Relaxed surfaces of CsBi8Nb16Ta28 (Amm2)

Miller indices refer to the conventional cell with roughly a = 4.8 Å, b = 4.8 Å, c = 97.7 Å. A slab's termination, or an adsorbate's site, needn't be the most stable one. Unless it was free, the lattice is the bulk crystal's, which may come from another functional.

A (113) slab (32 Bi, 4 Cs, 64 Nb and 112 Ta atoms), relaxed in r2SCAN with the first 76 atoms held:
212
Lattice="6.7595 0 0 1.6914 49.2605 0 0 0 29.6358" pbc="T T F"
Bi 1.688 9.284 12.533
Bi 5.068 9.284 12.533
Ta 3.379 25.828 12.545
Ta 6.758 25.828 12.545
Nb 1.689 43.465 12.671
Nb 5.069 43.459 12.671
Nb 3.379 29.029 12.877
Nb 6.758 29.029 12.877
Nb 1.688 14.592 13.082
Nb 5.068 14.592 13.082
Ta 3.379 32.231 13.208
Ta 6.758 32.231 13.208
Cs 1.689 48.471 13.189
Ta 1.688 17.637 13.397
Ta 5.068 17.637 13.397
Ta 3.379 35.428 13.539
Ta 6.758 35.428 13.539
Nb 3.378 4.284 13.714
Nb 6.757 4.278 13.714
Ta 1.688 20.848 13.729
Ta 5.068 20.848 13.729
Ta 3.379 38.613 13.868
Ta 6.758 38.613 13.868
Nb 3.378 7.198 14.016
Nb 6.757 7.2 14.016
Ta 1.688 24.059 14.061
Ta 5.068 24.06 14.061
Nb 3.379 41.831 14.201
Nb 6.758 41.831 14.201
Ta 1.688 27.263 14.393
Ta 5.068 27.264 14.393
Bi 3.379 45.148 14.544
Bi 6.758 45.148 14.544
Bi 3.378 12.557 14.57
Bi 6.757 12.557 14.57
Ta 1.688 30.447 14.722
Ta 5.068 30.447 14.722
Nb 3.378 15.877 14.914
Nb 6.757 15.877 14.914
Ta 1.688 33.651 15.054
Ta 5.068 33.651 15.054
Bi 1.687 2.222 15.2
Bi 5.067 2.222 15.2
Ta 3.378 19.097 15.247
Ta 6.757 19.097 15.247
Ta 1.688 36.86 15.386
Ta 5.068 36.861 15.386
Nb 1.687 5.566 15.546
Nb 5.067 5.566 15.546
Ta 3.378 22.282 15.576
Ta 6.757 22.282 15.576
Ta 1.688 40.077 15.718
Ta 5.068 40.077 15.718
Bi 1.687 8.936 15.894
Bi 5.067 8.936 15.894
Ta 3.378 25.48 15.907
Ta 6.757 25.48 15.907
Nb 1.688 43.111 16.032
Nb 5.068 43.117 16.033
Nb 3.378 28.681 16.238
Nb 6.757 28.681 16.238
Nb 1.687 14.245 16.444
Nb 5.067 14.244 16.444
Ta 3.378 31.883 16.57
Ta 6.757 31.883 16.57
Cs 5.068 48.123 16.551
Ta 1.687 17.289 16.759
Ta 5.067 17.289 16.759
Ta 3.378 35.08 16.9
Ta 6.757 35.08 16.9
Nb 3.377 3.93 17.075
Nb 6.757 3.937 17.076
Ta 1.687 20.501 17.091
Ta 5.067 20.501 17.091
Ta 3.378 38.265 17.23
Ta 6.757 38.266 17.23
Bi 5.056 3.972 7.668
Bi 1.675 3.686 7.757
Nb 3.378 16.925 8.317
Nb 6.758 16.927 8.318
Bi 1.694 9.3 8.488
Bi 5.076 9.516 8.623
Ta 1.689 34.377 8.618
Ta 5.069 34.379 8.617
Cs 3.612 0.408 8.758
Ta 3.378 19.766 8.753
Ta 6.758 19.767 8.752
Nb 1.681 6.375 8.917
Nb 5.065 6.582 8.946
Ta 1.689 37.481 8.902
Ta 5.069 37.481 8.902
Ta 3.379 22.951 9.131
Ta 6.758 22.951 9.131
Ta 1.689 40.501 9.075
Ta 5.069 40.504 9.077
Nb 1.69 43.132 9.102
Nb 5.069 43.134 9.103
Nb 1.688 15.158 9.458
Nb 5.069 15.157 9.457
Ta 3.379 26.214 9.494
Ta 6.758 26.214 9.494
Nb 3.379 29.435 9.716
Nb 6.759 29.435 9.716
Ta 3.38 32.579 9.86
Ta 6.758 32.579 9.86
Nb 3.389 4.698 10.102
Nb 6.74 4.687 10.096
Ta 1.689 18.072 10.174
Ta 5.068 18.072 10.173
Ta 3.379 35.714 10.244
Ta 6.759 35.714 10.244
Ta 1.689 21.211 10.398
Ta 5.068 21.21 10.398
Nb 3.363 7.854 10.536
Nb 6.772 7.852 10.539
Ta 3.379 38.884 10.568
Ta 6.759 38.885 10.567
Bi 3.378 45.106 10.605
Bi 6.76 45.107 10.604
Ta 1.689 24.426 10.713
Ta 5.069 24.426 10.713
Nb 3.378 42 10.837
Nb 6.76 42.001 10.836
Bi 3.379 13.151 10.924
Bi 6.758 13.15 10.923
Ta 1.689 27.644 11.088
Ta 5.069 27.645 11.088
Ta 1.689 30.798 11.371
Ta 5.069 30.798 11.371
Nb 3.378 16.237 11.509
Nb 6.758 16.237 11.508
Bi 1.689 2.779 11.647
Bi 5.065 2.799 11.681
Ta 1.689 33.963 11.685
Ta 5.069 33.963 11.685
Ta 3.378 19.485 11.935
Ta 6.758 19.485 11.935
Ta 1.689 37.183 12.042
Ta 5.069 37.184 12.041
Nb 1.686 5.976 12.098
Nb 5.066 5.999 12.096
Ta 3.379 22.651 12.202
Ta 6.758 22.651 12.202
Ta 1.689 40.369 12.402
Ta 5.069 40.368 12.4
Nb 3.377 6.955 17.432
Nb 6.757 6.955 17.431
Ta 1.688 23.718 17.425
Ta 5.067 23.717 17.425
Nb 3.38 41.511 17.613
Nb 6.756 41.511 17.613
Ta 1.688 26.935 17.745
Ta 5.067 26.936 17.745
Ta 1.688 30.146 18.098
Ta 5.067 30.147 18.098
Bi 3.362 44.634 18.093
Bi 6.774 44.634 18.093
Nb 3.377 15.687 18.289
Nb 6.757 15.686 18.289
Bi 3.377 12.56 18.408
Bi 6.757 12.56 18.408
Ta 1.688 33.303 18.398
Ta 5.068 33.302 18.397
Ta 3.377 18.763 18.561
Ta 6.757 18.763 18.562
Ta 1.688 36.484 18.677
Ta 5.068 36.48 18.681
Bi 1.687 2.077 18.943
Bi 5.067 2.079 18.943
Nb 1.687 5.26 18.945
Nb 5.067 5.262 18.945
Ta 3.377 21.939 18.909
Ta 6.757 21.939 18.909
Ta 1.688 39.68 19.028
Ta 5.068 39.66 19.005
Ta 3.378 25.156 19.223
Ta 6.757 25.156 19.223
Nb 3.378 28.4 19.547
Nb 6.757 28.4 19.547
Bi 1.687 8.364 19.59
Bi 5.067 8.365 19.591
Nb 1.688 42.736 19.713
Nb 5.068 42.818 19.735
Ta 3.378 31.587 19.931
Ta 6.757 31.587 19.931
Nb 1.688 14.463 20.029
Nb 5.066 14.463 20.029
Ta 3.378 34.714 20.01
Ta 6.757 34.714 20.01
Ta 1.687 17.13 20.189
Ta 5.067 17.129 20.189
Ta 1.688 20.161 20.165
Ta 5.067 20.161 20.165
Ta 3.365 37.836 20.307
Ta 6.77 37.837 20.307
Ta 1.688 23.42 20.495
Ta 5.067 23.42 20.495
Nb 3.376 3.878 20.62
Nb 6.756 3.875 20.617
Ta 1.688 26.609 20.816
Ta 5.067 26.609 20.816
Nb 3.474 40.962 20.778
Nb 6.661 40.962 20.778
Nb 3.377 6.268 20.887
Nb 6.758 6.268 20.886
Cs 1.688 46.966 21.011
Ta 1.688 29.753 21.124
Ta 5.067 29.753 21.124
Bi 3.353 43.5 22.166
Bi 6.784 43.5 22.166
Bi 3.377 15.655 22.273
Bi 6.757 15.654 22.271

A (102) slab (24 Bi, 3 Cs, 48 Nb and 84 Ta atoms), relaxed in r2SCAN with the first 73 atoms held:
159
Lattice="4.779 0 0 2.3895 49.2315 0 0 0 31.422" pbc="T T F"
Nb 4.779 7.436 12.425
Ta 2.389 32.365 12.455
Bi 2.389 9.347 12.611
Ta 4.779 33.961 12.611
Ta 2.389 35.565 12.768
Bi 4.779 12.797 12.948
Ta 4.779 37.172 12.924
Nb 2.389 14.659 13.129
Ta 2.389 38.752 13.078
Ta 4.779 40.39 13.238
Nb 4.779 16.118 13.272
Ta 2.389 17.705 13.427
Nb 2.389 41.972 13.393
Nb 4.779 43.426 13.535
Ta 4.779 19.341 13.586
Ta 2.389 20.918 13.74
Bi 2.389 45.29 13.716
Ta 4.779 22.526 13.897
Ta 2.389 24.132 14.054
Ta 4.779 25.727 14.209
Bi 4.779 2.397 14.335
Ta 2.389 27.337 14.366
Nb 2.389 4.287 14.519
Nb 4.779 28.93 14.522
Nb 4.779 5.743 14.661
Ta 2.389 30.522 14.677
Nb 2.389 7.202 14.804
Ta 4.779 32.133 14.834
Bi 4.779 9.115 14.99
Ta 2.389 33.729 14.99
Ta 4.779 35.333 15.146
Bi 2.389 12.564 15.327
Ta 2.389 36.941 15.303
Nb 4.779 14.427 15.508
Ta 4.779 38.52 15.457
Ta 2.389 40.158 15.617
Nb 2.389 15.886 15.651
Ta 4.779 17.473 15.806
Nb 4.779 41.74 15.771
Nb 2.389 43.2 15.914
Ta 2.389 19.108 15.965
Ta 4.779 20.686 16.119
Bi 4.779 45.058 16.095
Ta 2.389 22.294 16.276
Ta 4.779 23.899 16.433
Cs 2.389 48.209 16.403
Ta 2.389 25.494 16.588
Bi 2.389 2.165 16.714
Ta 4.779 27.105 16.745
Nb 4.779 4.048 16.897
Nb 2.389 28.698 16.901
Nb 2.389 5.511 17.04
Ta 4.779 30.291 17.056
Nb 4.779 6.972 17.183
Ta 2.389 31.901 17.213
Bi 2.389 8.883 17.369
Ta 4.779 33.497 17.369
Ta 2.389 35.1 17.525
Bi 4.779 12.332 17.706
Ta 4.779 36.708 17.682
Ta 2.389 38.288 17.836
Nb 2.389 14.195 17.887
Nb 4.779 15.654 18.03
Ta 4.779 39.926 17.996
Ta 2.389 17.241 18.184
Nb 2.389 41.507 18.15
Ta 4.779 18.876 18.344
Nb 4.779 42.962 18.292
Ta 2.389 20.454 18.498
Bi 2.389 44.826 18.474
Ta 4.779 22.062 18.655
Ta 2.389 23.667 18.811
Ta 4.779 25.262 18.967
Bi 4.779 14.33 7.23
Nb 2.389 15.407 8.353
Nb 4.779 16.927 8.569
Bi 4.779 3.505 8.794
Ta 2.389 18.346 8.87
Ta 4.779 19.953 9.019
Ta 2.389 21.434 9.155
Ta 4.779 23.017 9.331
Bi 4.779 9.131 9.49
Ta 2.389 24.618 9.47
Ta 4.779 26.152 9.636
Nb 2.389 4.762 9.795
Ta 2.389 27.786 9.824
Nb 4.779 6.222 9.918
Nb 4.779 29.379 9.886
Ta 2.389 30.948 10.108
Nb 2.389 7.68 10.179
Ta 4.779 32.6 10.245
Bi 2.389 13.236 10.339
Ta 2.389 34.168 10.372
Ta 4.779 35.777 10.537
Bi 4.779 44.965 10.455
Nb 4.779 14.913 10.577
Ta 2.389 37.389 10.68
Ta 4.779 38.915 10.832
Nb 2.389 16.41 10.89
Cs 2.389 48.387 10.904
Ta 2.389 40.561 11.029
Nb 4.779 42.064 11.025
Ta 4.779 18.006 11.125
Ta 2.389 19.622 11.298
Nb 2.389 43.595 11.259
Ta 4.779 21.187 11.45
Ta 2.389 22.783 11.575
Ta 4.779 24.373 11.737
Bi 2.389 2.64 11.809
Ta 2.389 25.954 11.893
Nb 4.779 4.428 12.039
Ta 4.779 27.572 12.023
Nb 2.389 29.16 12.193
Nb 2.389 5.948 12.255
Ta 4.779 30.752 12.32
Ta 2.389 26.877 19.103
Bi 4.779 1.892 19.196
Nb 4.779 28.469 19.229
Nb 2.389 3.662 19.368
Ta 2.389 30.058 19.399
Nb 4.779 5.211 19.478
Ta 4.779 31.677 19.53
Nb 2.389 6.753 19.675
Ta 2.389 33.259 19.685
Ta 4.779 34.851 19.849
Bi 4.779 8.469 19.922
Ta 2.389 36.448 19.974
Ta 4.779 38.017 20.126
Nb 4.779 14.034 20.163
Ta 2.389 39.637 20.306
Nb 2.389 15.598 20.395
Ta 4.779 17.077 20.398
Nb 4.779 41.233 20.533
Ta 2.389 18.72 20.593
Ta 4.779 20.248 20.744
Bi 2.389 12.701 20.942
Ta 2.389 21.846 20.885
Nb 2.389 42.727 20.854
Ta 4.779 23.462 21.049
Bi 4.779 44.432 21.075
Ta 2.389 25.03 21.176
Ta 4.779 26.682 21.313
Nb 2.389 28.255 21.537
Nb 4.779 3.476 21.626
Ta 4.779 29.845 21.599
Nb 2.389 4.907 21.82
Ta 2.389 31.48 21.786
Nb 4.779 6.355 21.938
Cs 2.389 47.79 21.863
Ta 4.779 33.016 21.951
Ta 2.389 34.618 22.088
Bi 2.389 2.014 22.348
Ta 4.779 36.211 22.264
Ta 2.389 37.693 22.402
Ta 4.779 39.306 22.546
Nb 2.389 40.734 22.867
Bi 2.389 7.589 22.968
Nb 4.779 42.247 23.063
Bi 2.389 43.359 24.172

A (011) slab (24 Bi, 3 Cs, 48 Nb and 84 Ta atoms), relaxed in r2SCAN with the first 59 atoms held:
159
Lattice="4.7804 0 0 0 49.0571 0 0 0 30.3897" pbc="T T F"
Nb 0 6.936 12.491
Nb 2.39 5.476 12.562
Bi 0 3.606 12.653
Bi 0 46.302 12.963
Nb 0 42.944 13.127
Nb 2.39 44.406 13.056
Nb 2.39 41.48 13.198
Bi 0 39.56 13.292
Bi 2.39 36.099 13.461
Nb 2.39 32.765 13.623
Nb 0 34.23 13.552
Ta 0 31.172 13.701
Ta 2.39 29.531 13.781
Ta 2.39 26.334 13.937
Ta 0 27.948 13.858
Ta 0 24.723 14.016
Ta 2.39 23.122 14.094
Ta 0 21.506 14.173
Ta 0 18.309 14.328
Nb 2.39 19.908 14.25
Ta 2.39 16.693 14.407
Ta 0 15.092 14.485
Ta 0 11.868 14.642
Ta 2.39 13.482 14.564
Ta 2.39 10.284 14.72
Ta 0 8.639 14.8
Nb 0 5.587 14.949
Nb 2.39 7.053 14.877
Bi 2.39 3.722 15.04
Cs 0 0.56 15.194
Bi 2.39 46.418 15.35
Nb 0 44.528 15.442
Nb 2.39 43.06 15.514
Nb 0 41.594 15.585
Bi 2.39 39.676 15.679
Bi 0 36.215 15.848
Nb 2.39 34.346 15.939
Nb 0 32.881 16.01
Ta 2.39 31.288 16.088
Ta 2.39 28.064 16.245
Ta 0 29.648 16.168
Ta 0 26.45 16.324
Ta 2.39 24.84 16.402
Ta 0 23.239 16.48
Nb 0 20.024 16.637
Ta 2.39 21.623 16.559
Ta 2.39 18.426 16.715
Ta 0 16.809 16.794
Ta 2.39 15.208 16.872
Ta 2.39 11.986 17.029
Ta 0 13.599 16.95
Ta 0 10.4 17.106
Ta 2.39 8.756 17.187
Nb 2.39 5.709 17.335
Nb 0 7.169 17.264
Bi 0 3.839 17.426
Bi 0 46.535 17.737
Nb 2.39 44.638 17.829
Nb 0 43.177 17.9
Bi 0 45.563 7.396
Bi 0 39.946 7.605
Bi 2.39 34.859 7.687
Nb 0 42.781 8.333
Nb 2.39 44.236 8.303
Nb 2.39 41.328 8.426
Nb 0 33.718 8.747
Nb 2.39 32.189 8.885
Ta 0 30.754 9.123
Ta 2.39 29.141 9.193
Ta 0 27.653 9.256
Bi 2.39 4.132 9.403
Ta 0 24.46 9.416
Ta 2.39 26.064 9.353
Ta 2.39 22.912 9.512
Nb 2.39 19.671 9.605
Ta 0 21.265 9.618
Cs 0 0.672 9.659
Ta 2.39 16.433 9.83
Ta 0 18.084 9.772
Ta 0 14.879 9.887
Ta 0 11.658 10.047
Ta 2.39 13.267 9.986
Nb 2.39 6.999 10.145
Ta 2.39 10.144 10.126
Ta 0 8.497 10.236
Nb 0 5.446 10.279
Bi 2.39 46.194 10.464
Nb 0 44.403 10.569
Bi 2.39 39.551 10.734
Nb 0 41.304 10.714
Nb 2.39 42.856 10.681
Bi 0 35.791 10.836
Nb 2.39 34.099 10.991
Nb 0 32.59 11.228
Ta 2.39 30.985 11.385
Ta 0 29.361 11.483
Ta 0 26.188 11.605
Ta 2.39 27.79 11.559
Ta 2.39 24.591 11.689
Ta 2.39 21.381 11.822
Ta 0 23.004 11.765
Nb 0 19.788 11.92
Ta 2.39 18.194 11.975
Ta 0 16.571 12.077
Ta 0 13.377 12.224
Ta 2.39 14.98 12.157
Ta 2.39 11.769 12.33
Ta 0 10.189 12.404
Ta 2.39 8.555 12.463
Nb 2.39 41.644 18.062
Bi 0 39.883 18.223
Ta 0 31.328 18.412
Nb 2.39 32.941 18.411
Ta 0 28.131 18.549
Ta 2.39 29.703 18.472
Nb 0 34.465 18.499
Bi 2.39 36.164 18.489
Ta 0 24.935 18.731
Ta 2.39 26.532 18.658
Ta 2.39 23.349 18.811
Ta 0 21.729 18.91
Nb 2.39 20.135 18.968
Ta 2.39 16.922 19.121
Ta 0 18.543 19.066
Ta 0 15.335 19.198
Ta 0 12.134 19.33
Ta 2.39 13.736 19.284
Ta 2.39 10.559 19.407
Ta 0 8.931 19.507
Nb 2.39 7.326 19.658
Nb 0 5.817 19.906
Bi 2.39 4.103 20.044
Nb 0 44.819 20.092
Nb 0 41.915 20.322
Nb 2.39 43.373 20.277
Cs 0 0.666 20.596
Ta 2.39 31.319 20.685
Ta 0 29.707 20.773
Nb 0 32.771 20.782
Nb 2.39 34.306 20.77
Ta 0 26.629 20.913
Ta 2.39 28.22 20.855
Bi 2.39 46.253 20.864
Ta 2.39 25.029 21.006
Ta 2.39 21.829 21.117
Ta 0 23.478 21.061
Ta 2.39 18.652 21.272
Nb 0 20.246 21.284
Bi 2.39 40.621 21.282
Ta 0 17.009 21.38
Ta 0 13.858 21.53
Ta 2.39 15.464 21.471
Ta 2.39 12.259 21.629
Ta 0 10.771 21.693
Bi 0 35.548 21.71
Ta 2.39 9.152 21.759
Nb 0 7.711 22.01
Nb 2.39 6.19 22.135
Bi 0 5.028 23.189

A (011) slab (24 Bi, 3 Cs, 48 Nb and 84 Ta atoms), relaxed in r2SCAN with the first 63 atoms held:
159
Lattice="4.7804 0 0 0 49.0571 0 0 0 30.5311" pbc="T T F"
Bi 0 46.302 12.466
Nb 0 42.944 12.629
Nb 2.39 44.406 12.558
Nb 2.39 41.48 12.701
Bi 0 39.56 12.795
Bi 2.39 36.099 12.963
Nb 2.39 32.765 13.126
Nb 0 34.23 13.054
Ta 0 31.172 13.204
Ta 2.39 29.531 13.284
Ta 2.39 26.334 13.439
Ta 0 27.948 13.361
Ta 0 24.723 13.518
Ta 2.39 23.122 13.596
Ta 0 21.506 13.675
Ta 0 18.309 13.831
Nb 2.39 19.908 13.753
Ta 2.39 16.693 13.91
Ta 0 15.092 13.988
Ta 0 11.868 14.145
Ta 2.39 13.482 14.066
Ta 2.39 10.284 14.222
Ta 0 8.639 14.302
Nb 2.39 7.053 14.38
Bi 2.39 3.722 14.542
Nb 0 5.587 14.451
Cs 0 0.56 14.696
Nb 0 44.528 14.945
Bi 2.39 46.418 14.852
Nb 2.39 43.06 15.016
Nb 0 41.594 15.088
Bi 2.39 39.676 15.181
Bi 0 36.215 15.35
Nb 2.39 34.346 15.441
Nb 0 32.881 15.513
Ta 2.39 31.288 15.59
Ta 2.39 28.064 15.747
Ta 0 29.648 15.67
Ta 0 26.45 15.826
Ta 2.39 24.84 15.905
Ta 0 23.239 15.983
Nb 0 20.024 16.14
Ta 2.39 21.623 16.062
Ta 2.39 18.426 16.217
Ta 0 16.809 16.296
Ta 2.39 15.208 16.374
Ta 2.39 11.986 16.532
Ta 0 13.599 16.453
Ta 0 10.4 16.609
Ta 2.39 8.756 16.689
Nb 2.39 5.709 16.838
Nb 0 7.169 16.766
Bi 0 3.839 16.929
Bi 0 46.535 17.239
Nb 2.39 44.638 17.332
Nb 0 43.177 17.403
Nb 2.39 41.713 17.474
Bi 0 39.793 17.568
Bi 2.39 36.331 17.737
Nb 0 34.462 17.828
Nb 2.39 32.998 17.899
Ta 0 31.405 17.977
Ta 2.39 29.764 18.057
Bi 2.39 34.841 7.175
Nb 0 33.714 8.247
Nb 2.39 32.186 8.39
Ta 0 30.753 8.623
Bi 2.39 4.253 8.708
Ta 2.39 29.141 8.694
Ta 0 27.654 8.758
Ta 0 24.459 8.918
Ta 2.39 26.064 8.856
Ta 2.39 22.915 9.011
Nb 2.39 19.675 9.108
Ta 0 21.272 9.119
Cs 0 0.878 9.223
Ta 2.39 16.441 9.331
Ta 0 18.094 9.274
Ta 0 14.886 9.388
Bi 2.39 45.681 9.392
Ta 0 11.674 9.544
Ta 2.39 13.286 9.484
Nb 0 5.567 9.646
Nb 2.39 7.073 9.594
Ta 2.39 10.182 9.623
Ta 0 8.558 9.718
Bi 2.39 39.969 9.681
Bi 0 35.785 10.336
Nb 2.39 42.858 10.259
Nb 0 44.335 10.292
Nb 0 41.374 10.441
Nb 2.39 34.1 10.492
Nb 0 32.589 10.732
Ta 2.39 30.984 10.89
Ta 0 29.361 10.984
Ta 0 26.189 11.108
Ta 2.39 27.79 11.061
Ta 2.39 24.593 11.192
Ta 2.39 21.384 11.324
Ta 0 23.006 11.27
Nb 0 19.791 11.422
Ta 2.39 18.197 11.478
Ta 0 16.576 11.579
Ta 0 13.384 11.73
Ta 2.39 14.985 11.66
Ta 2.39 11.783 11.838
Nb 2.39 5.435 11.876
Ta 0 10.203 11.916
Bi 0 3.715 11.951
Nb 0 6.961 11.984
Ta 2.39 8.573 11.965
Ta 0 28.172 18.073
Ta 0 24.95 18.235
Ta 2.39 26.559 18.172
Ta 2.39 23.358 18.311
Ta 0 21.736 18.414
Nb 2.39 20.141 18.47
Ta 2.39 16.924 18.626
Ta 0 18.548 18.568
Ta 0 15.335 18.701
Ta 0 12.133 18.833
Ta 2.39 13.736 18.787
Ta 2.39 10.558 18.908
Ta 0 8.931 19.014
Nb 2.39 7.327 19.162
Nb 0 5.819 19.407
Bi 2.39 4.106 19.531
Bi 2.39 46.673 19.732
Nb 2.39 43.334 19.847
Nb 0 44.887 19.809
Nb 0 41.783 19.966
Nb 2.39 34.508 20.108
Bi 2.39 40.046 20.126
Ta 2.39 31.453 20.19
Ta 0 29.788 20.28
Nb 0 32.93 20.264
Ta 0 26.668 20.407
Ta 2.39 28.255 20.366
Ta 2.39 25.046 20.501
Ta 2.39 21.845 20.616
Ta 0 23.493 20.559
Ta 2.39 18.662 20.772
Nb 0 20.252 20.784
Cs 0 1.015 20.912
Ta 0 17.013 20.878
Ta 0 13.86 21.033
Ta 2.39 15.463 20.973
Bi 0 35.796 20.951
Ta 2.39 12.258 21.13
Ta 0 10.77 21.196
Ta 2.39 9.151 21.261
Nb 0 7.702 21.52
Nb 2.39 6.185 21.633
Nb 2.39 44.944 22.078
Nb 2.39 42.046 22.244
Nb 0 43.498 22.191
Bi 0 5.005 22.679
Bi 0 46.351 22.865
Bi 0 40.764 23.212
